Relaxed surfaces of La3Si4Co4Cl (I-4m2)

Miller indices refer to the conventional cell with roughly a = 4.0 Å, c = 28.8 Å. A slab's termination, or an adsorbate's site, needn't be the most stable one. Unless it was free, the lattice is the bulk crystal's, which may come from another functional.

A (001) slab (2 Cl, 8 Co, 6 La and 8 Si atoms), relaxed in r2SCAN:
24
Lattice="5.5225 0 0 0 5.5225 0 0 0 30.6734" pbc="T T F"
Cl 1.381 1.381 7.998
La 0.048 0.049 10.202
La 2.713 2.713 10.202
Si 5.498 2.784 11.557
Si 2.786 5.499 11.557
Co 1.381 1.381 12.702
Co 4.142 1.381 12.732
Co 1.381 4.142 12.732
Co 4.142 4.142 12.763
Si 0.007 0.009 13.856
Si 2.754 2.753 13.856
La 2.761 0 15.337
La 0 2.761 15.337
Si 2.754 2.77 16.818
Si 0.007 5.514 16.818
Co 1.381 1.381 17.942
Co 4.142 1.381 17.911
Co 4.142 4.142 17.942
Co 1.381 4.142 17.971
Si 2.786 0.023 19.116
Si 5.498 2.738 19.116
La 2.713 2.81 20.472
La 0.048 5.474 20.472
Cl 1.381 4.142 22.676

A (001) slab (1 Cl, 4 Co, 3 La and 4 Si atoms), relaxed in r2SCAN with the first 4 atoms held:
12
Lattice="3.905 0 0 0 3.905 0 0 0 28.2859" pbc="T T F"
Co 1.952 0 12.735
Co 0 1.952 12.739
Si 0 0 13.863
La 1.952 1.952 15.337
Cl 0 1.952 8.04
La 0 0 10.042
Si 1.952 1.952 11.587
Si 0 0 16.78
Co 1.952 0 17.926
Co 0 1.952 17.927
Si 1.952 1.952 19.102
La 0 0 20.352

A (107) slab (4 Cl, 16 Co, 12 La and 16 Si atoms), relaxed in r2SCAN with the first 24 atoms held:
48
Lattice="3.905 0 0 -1.9525 20.3175 0 0 0 29.3883" pbc="T T F"
Co 0 3.851 12.107
La 0 7.038 12.366
Cl 0 10.118 12.527
Si 0 1.706 12.796
Si 1.952 4.723 12.9
Co 0 16.385 12.947
La 0 19.62 13.249
Co 1.952 2.541 13.555
Si 0 14.199 13.599
Si 1.952 17.217 13.703
La 1.952 11.885 14.133
Co 1.952 15.069 14.389
Co 0 1.224 14.997
La 0 4.411 15.255
Cl 0 7.491 15.416
Si 1.952 19.397 15.685
Si 1.952 2.097 15.79
Co 0 13.758 15.836
La 0 16.993 16.139
Co 0 20.231 16.444
Si 0 11.573 16.488
Si 1.952 14.59 16.592
La 1.952 9.258 17.023
Co 1.952 12.442 17.278
Si 0 20.248 7.984
La 1.952 17.921 8.43
Co 0 0.242 8.897
Si 0 4.999 10.019
La 1.952 2.27 10.153
Co 0 19.259 10.21
Si 0 17.013 10.682
Co 1.952 5.33 10.858
Si 1.952 20.082 11.018
La 1.952 14.759 11.298
Co 1.952 17.834 11.544
Co 1.952 18.8 17.838
Cl 0 4.628 18.121
La 0 1.741 18.31
Si 1.952 16.577 18.386
Co 0 11.017 18.551
Si 0 19.601 18.629
Co 0 17.393 19.183
La 0 14.087 19.268
Si 1.952 11.332 19.374
Co 1.952 16.134 20.501
La 1.952 18.94 21.02
Cl 0 1.469 21.172
Si 0 16.529 21.39
